Relaxed surfaces of Cu2GeTe2Se (Imm2)

Miller indices refer to the conventional cell with roughly a = 4.3 Å, b = 12.5 Å, c = 5.8 Å. A slab's termination, or an adsorbate's site, needn't be the most stable one. Unless it was free, the lattice is the bulk crystal's, which may come from another functional.

A (010) slab with Ge2Se2Te6 beyond the crystal's formula (4 Cu, 4 Ge, 4 Se and 10 Te atoms), relaxed in r2SCAN+rVV10:
22
Lattice="7.0643 0 0 2.0197 6.7694 0 0 0 28.5713" pbc="T T F"
Te 1.934 1.428 7.916
Te 6.951 2.622 9.238
Te 4.495 5.898 9.253
Se 3.612 2.689 11.118
Se 8.179 6.096 11.101
Ge 3.795 0.172 11.272
Ge 1.255 3.586 11.264
Cu 0.15 0.106 13.081
Cu 4.681 3.492 13.093
Te 7.074 2.641 13.355
Te 4.56 6.026 13.368
Te 3.542 2.641 15.217
Te 8.092 6.026 15.204
Cu 3.682 0.106 15.49
Cu 1.149 3.492 15.479
Ge 0.263 0.172 17.299
Ge 4.787 3.586 17.307
Se 7.144 2.689 17.454
Se 4.647 6.096 17.471
Te 3.419 2.622 19.333
Te 8.027 5.898 19.318
Te 5.466 1.428 20.656

A (010) slab (4 Cu, 2 Ge, 2 Se and 4 Te atoms), relaxed in r2SCAN+rVV10:
12
Lattice="4.2212 0 0 0 5.6644 0 0 0 24.6694" pbc="T T F"
Te 0 4.262 7.045
Cu 2.111 3.173 7.855
Ge 0 5.628 9.207
Se 2.111 1.353 9.29
Cu 2.111 2.77 11.208
Te 0 4.148 11.371
Te 2.111 1.315 13.298
Cu 0 5.603 13.461
Se 0 4.185 15.38
Ge 2.111 2.795 15.462
Cu 0 0.341 16.814
Te 2.111 1.43 17.624

A (010) slab with Ge2Se2Te4 beyond the crystal's formula (4 Cu, 4 Ge, 4 Se and 8 Te atoms), relaxed in r2SCAN+rVV10:
20
Lattice="7.0643 0 0 2.0197 6.7694 0 0 0 24.6694" pbc="T T F"
Te 3.2 3.324 6.992
Te 8.314 5.239 7.341
Se 6.852 2.47 9.039
Ge 4.558 3.569 9.219
Ge 2.167 6.697 9.337
Se 4.563 6.048 9.363
Cu 7.911 3.244 11.038
Cu 3.576 0.064 11.345
Te 3.316 2.581 11.297
Te 7.897 5.78 11.446
Te 6.888 2.396 13.224
Cu 4.586 3.448 13.324
Te 4.326 5.966 13.372
Cu 8.921 6.629 13.631
Se 3.553 2.663 15.306
Ge 1.158 3.312 15.332
Ge 3.548 0.184 15.451
Se 7.862 5.854 15.63
Te 7.304 1.854 17.329
Te 4.21 6.708 17.677

A (010) slab with GeSeTe4 beyond the crystal's formula (6 Cu, 4 Ge, 4 Se and 10 Te atoms), relaxed in r2SCAN+rVV10:
24
Lattice="5.6644 0 0 0 8.4423 0 0 0 28.5713" pbc="T T F"
Te 3.339 8.379 7.859
Te 1.61 1.906 8.952
Te 1.601 6.461 9.034
Cu 5.518 8.413 9.307
Se 4.375 4.215 11.027
Ge 3.041 2.118 11.22
Ge 3.052 6.307 11.294
Se 4.35 8.44 11.398
Cu 5.617 4.223 13.056
Te 1.441 2.161 13.261
Te 1.432 6.274 13.333
Cu 0.154 8.437 13.278
Te 4.264 4.279 15.238
Cu 2.986 2.116 15.293
Te 4.274 8.392 15.31
Cu 2.785 6.33 15.515
Se 1.518 2.113 17.173
Ge 0.22 4.246 17.277
Ge 0.208 8.435 17.351
Se 1.543 6.338 17.545
Cu 2.686 2.139 19.265
Te 4.434 4.092 19.538
Te 4.443 0.204 19.619
Te 0.507 2.174 20.713

A (010) slab with Ge2Te2 beyond the crystal's formula (8 Cu, 6 Ge, 4 Se and 10 Te atoms), relaxed in r2SCAN+rVV10:
28
Lattice="7.0643 0 0 2.0197 6.7694 0 0 0 30.8496" pbc="T T F"
Te 2.203 3.014 7.687
Se 4.549 6.182 8.932
Ge 2.964 4.504 9.641
Ge 1.291 1.488 9.683
Cu 5.709 6.605 10.978
Te 3.811 2.488 11.226
Te 8.086 5.423 11.208
Cu 1.319 2.899 11.676
Te 4.711 5.794 13.229
Te 6.871 1.981 13.404
Cu 2.181 6.192 13.368
Cu 4.653 3.278 13.5
Se 3.524 2.426 15.425
Ge 1.092 2.982 15.425
Se 8.236 5.445 15.425
Ge 5.909 6.654 15.425
Cu 4.653 3.278 17.35
Te 6.871 1.981 17.446
Cu 2.181 6.192 17.482
Te 4.711 5.794 17.621
Cu 1.319 2.899 19.173
Te 3.811 2.488 19.623
Te 8.086 5.423 19.642
Cu 5.709 6.605 19.872
Ge 1.291 1.488 21.167
Ge 2.964 4.504 21.209
Se 4.549 6.182 21.918
Te 2.203 3.014 23.162

A (010) slab with Te4 beyond the crystal's formula (8 Cu, 4 Ge, 4 Se and 12 Te atoms), relaxed in r2SCAN+rVV10:
28
Lattice="7.0643 0 0 2.0197 6.7694 0 0 0 28.5713" pbc="T T F"
Te 8.401 5.885 6.939
Te 1.971 3.306 7.467
Te 4.53 6.166 8.861
Cu 0.055 0.086 9.169
Te 6.826 2.59 9.153
Cu 3.763 3.798 9.244
Ge 3.625 0.016 11.088
Se 3.49 2.569 11.233
Se 8.067 6.001 11.166
Ge 1.102 3.468 11.251
Cu 0.049 0.025 13.139
Cu 4.567 3.439 13.193
Te 6.925 2.541 13.343
Te 4.456 5.963 13.267
Te 7.963 5.911 15.225
Te 3.437 2.567 15.308
Cu 3.581 0.039 15.385
Cu 1.053 3.399 15.426
Ge 0.109 0.062 17.324
Se 6.977 2.607 17.371
Se 4.533 6.022 17.37
Ge 4.572 3.476 17.484
Cu 3.629 0.025 19.376
Cu 1.168 2.524 19.36
Te 7.964 5.792 19.418
Te 3.661 2.573 19.708
Te 7.258 0.923 21.12
Te 4.515 6.346 21.606

A (010) slab with GeSe beyond the crystal's formula (4 Cu, 3 Ge, 3 Se and 4 Te atoms), relaxed in r2SCAN+rVV10:
14
Lattice="4.2212 0 0 0 5.6644 0 0 0 26.6204" pbc="T T F"
Ge 0 0.033 6.866
Se 2.111 1.523 7.17
Cu 2.111 2.871 9.117
Te 0 4.271 9.193
Te 2.111 1.36 11.167
Cu 0 5.637 11.343
Ge 2.111 2.859 13.31
Se 0 4.276 13.31
Cu 0 5.637 15.277
Te 2.111 1.36 15.453
Te 0 4.271 17.427
Cu 2.111 2.871 17.503
Se 2.111 1.523 19.45
Ge 0 0.033 19.754
